Relaxed structures from a DFT study of NH adsorbed on Rh(211)

They can include metastable forms and reference structures, such as a clean host or a free molecule. Learned potentials proposed many of the starting structures, and made any amorphous part.

A slab (HNRh72), relaxed in rev-vdW-DF2 with the first 36 atoms held:
74
Lattice="10.4379 0 0 -2.0876 10.227 0 0 0 22.5" pbc="T T F"
Rh 9.394 0.852 6
Rh 7.307 2.557 6
Rh 5.219 4.261 6
Rh 3.131 5.966 6
Rh 1.044 7.67 6
Rh -1.044 9.375 6
Rh 3.479 0 6.778
Rh 1.392 1.704 6.778
Rh -0.696 3.409 6.778
Rh 7.654 5.114 6.778
Rh 5.567 6.818 6.778
Rh 3.479 8.523 6.778
Rh 5.915 0.852 7.556
Rh 3.827 2.557 7.556
Rh 1.74 4.261 7.556
Rh -0.348 5.966 7.556
Rh 8.002 7.67 7.556
Rh 5.915 9.375 7.556
Rh 0 0 8.334
Rh 8.35 1.704 8.334
Rh 6.263 3.409 8.334
Rh 4.175 5.114 8.334
Rh 2.088 6.818 8.334
Rh 0 8.523 8.334
Rh 2.436 0.852 9.112
Rh 0.348 2.557 9.112
Rh 8.698 4.261 9.112
Rh 6.611 5.966 9.112
Rh 4.523 7.67 9.112
Rh 2.436 9.375 9.112
Rh 6.959 0 9.89
Rh 4.871 1.704 9.89
Rh 2.783 3.409 9.89
Rh 0.696 5.114 9.89
Rh -1.392 6.818 9.89
Rh 6.959 8.523 9.89
Rh 9.384 0.84 10.658
Rh 7.296 2.542 10.658
Rh 5.205 4.249 10.656
Rh 3.126 5.959 10.653
Rh 1.034 7.654 10.656
Rh -1.056 9.362 10.658
Rh 1.37 1.688 11.414
Rh 9.73 3.384 11.414
Rh 7.636 5.088 11.389
Rh 5.55 6.799 11.395
Rh 3.464 8.502 11.395
Rh 1.37 10.204 11.389
Rh 5.914 0.85 12.178
Rh 3.812 2.556 12.178
Rh 1.746 4.269 12.163
Rh -0.345 5.95 12.178
Rh 8.001 7.669 12.178
Rh 5.912 9.372 12.179
Rh 6.248 3.405 13.029
Rh 4.169 5.112 13.041
Rh 2.087 6.811 13.042
Rh -0.001 8.507 13.029
Rh 0.002 -0.001 13.052
Rh 8.349 1.706 13.052
Rh 2.45 0.799 13.683
Rh 8.644 4.265 13.682
Rh 6.598 5.963 13.693
Rh 4.518 7.664 13.7
Rh 2.435 9.362 13.693
Rh 0.306 2.505 13.773
Rh 4.838 1.659 14.416
Rh 9.008 6.777 14.416
Rh 6.926 8.482 14.416
Rh 4.837 10.187 14.416
Rh 2.826 3.359 14.479
Rh 0.638 5.145 14.479
N 1.07 3.442 15.36
H 0.859 3.182 16.334

A slab (HNRh72), relaxed in rev-vdW-DF2 with the first 36 atoms held:
74
Lattice="10.4379 0 0 -2.0876 10.227 0 0 0 22.5" pbc="T T F"
Rh 9.394 0.852 6
Rh 7.307 2.557 6
Rh 5.219 4.261 6
Rh 3.131 5.966 6
Rh 1.044 7.67 6
Rh -1.044 9.375 6
Rh 3.479 0 6.778
Rh 1.392 1.704 6.778
Rh -0.696 3.409 6.778
Rh 7.654 5.114 6.778
Rh 5.567 6.818 6.778
Rh 3.479 8.523 6.778
Rh 5.915 0.852 7.556
Rh 3.827 2.557 7.556
Rh 1.74 4.261 7.556
Rh -0.348 5.966 7.556
Rh 8.002 7.67 7.556
Rh 5.915 9.375 7.556
Rh 0 0 8.334
Rh 8.35 1.704 8.334
Rh 6.263 3.409 8.334
Rh 4.175 5.114 8.334
Rh 2.088 6.818 8.334
Rh 0 8.523 8.334
Rh 2.436 0.852 9.112
Rh 0.348 2.557 9.112
Rh 8.698 4.261 9.112
Rh 6.611 5.966 9.112
Rh 4.523 7.67 9.112
Rh 2.436 9.375 9.112
Rh 6.959 0 9.89
Rh 4.871 1.704 9.89
Rh 2.783 3.409 9.89
Rh 0.696 5.114 9.89
Rh -1.392 6.818 9.89
Rh 6.959 8.523 9.89
Rh 3.121 5.953 10.645
Rh 9.379 0.834 10.655
Rh 7.293 2.543 10.655
Rh 5.201 4.252 10.668
Rh 1.038 7.651 10.668
Rh -1.054 9.358 10.655
Rh 1.37 1.675 11.399
Rh 9.718 3.382 11.399
Rh 7.635 5.088 11.395
Rh 5.544 6.788 11.403
Rh 3.455 8.494 11.403
Rh 1.37 10.203 11.395
Rh 1.723 4.241 12.137
Rh 5.912 0.854 12.177
Rh 3.821 2.547 12.174
Rh -0.356 5.958 12.174
Rh 8.005 7.668 12.177
Rh 5.918 9.379 12.172
Rh 8.346 1.713 13.036
Rh 6.239 3.414 13.032
Rh 0.01 8.5 13.032
Rh -2.078 10.225 13.036
Rh 4.177 5.139 13.095
Rh 2.112 6.825 13.095
Rh 2.423 0.834 13.694
Rh 0.324 2.527 13.692
Rh 8.683 4.245 13.694
Rh 6.63 5.96 13.704
Rh 4.569 7.726 13.702
Rh 2.426 9.392 13.704
Rh 4.82 1.664 14.414
Rh 2.744 3.366 14.422
Rh 0.662 5.066 14.422
Rh 9.017 6.76 14.414
Rh 6.955 8.495 14.414
Rh 4.844 10.218 14.414
N 2.709 5.449 14.621
H 3.052 5.868 15.497

A slab (HNRh72), relaxed in rev-vdW-DF2 with the first 36 atoms held:
74
Lattice="10.4379 0 0 -2.0876 10.227 0 0 0 22.5" pbc="T T F"
Rh 9.394 0.852 6
Rh 7.307 2.557 6
Rh 5.219 4.261 6
Rh 3.131 5.966 6
Rh 1.044 7.67 6
Rh -1.044 9.375 6
Rh 3.479 0 6.778
Rh 1.392 1.704 6.778
Rh -0.696 3.409 6.778
Rh 7.654 5.114 6.778
Rh 5.567 6.818 6.778
Rh 3.479 8.523 6.778
Rh 5.915 0.852 7.556
Rh 3.827 2.557 7.556
Rh 1.74 4.261 7.556
Rh -0.348 5.966 7.556
Rh 8.002 7.67 7.556
Rh 5.915 9.375 7.556
Rh 0 0 8.334
Rh 8.35 1.704 8.334
Rh 6.263 3.409 8.334
Rh 4.175 5.114 8.334
Rh 2.088 6.818 8.334
Rh 0 8.523 8.334
Rh 2.436 0.852 9.112
Rh 0.348 2.557 9.112
Rh 8.698 4.261 9.112
Rh 6.611 5.966 9.112
Rh 4.523 7.67 9.112
Rh 2.436 9.375 9.112
Rh 6.959 0 9.89
Rh 4.871 1.704 9.89
Rh 2.783 3.409 9.89
Rh 0.696 5.114 9.89
Rh -1.392 6.818 9.89
Rh 6.959 8.523 9.89
Rh 9.39 0.845 10.649
Rh 7.297 2.543 10.648
Rh 1.033 7.659 10.648
Rh -1.05 9.369 10.649
Rh 5.207 4.252 10.665
Rh 3.124 5.952 10.665
Rh 1.373 1.682 11.39
Rh 9.719 3.386 11.399
Rh 7.623 5.093 11.411
Rh 5.557 6.806 11.382
Rh 3.465 8.487 11.41
Rh 1.374 10.2 11.398
Rh 5.91 0.846 12.169
Rh 3.822 2.558 12.183
Rh 1.742 4.256 12.183
Rh -0.353 5.96 12.169
Rh 7.995 7.669 12.175
Rh 5.915 9.367 12.175
Rh -0.001 -0.001 13.031
Rh 8.351 1.694 13.042
Rh 6.279 3.368 13.015
Rh 2.044 6.826 13.015
Rh -0.011 8.522 13.042
Rh 4.149 5.082 13.11
Rh 2.419 0.829 13.69
Rh 0.328 2.536 13.69
Rh 8.689 4.246 13.703
Rh 2.422 9.363 13.703
Rh 6.656 5.95 13.797
Rh 4.499 7.712 13.797
Rh 4.825 1.66 14.414
Rh 2.705 3.314 14.433
Rh 0.661 5.059 14.414
Rh 9.036 6.777 14.413
Rh 6.981 8.55 14.423
Rh 4.833 10.209 14.413
N 4.905 6.007 14.687
H 4.701 5.758 15.664
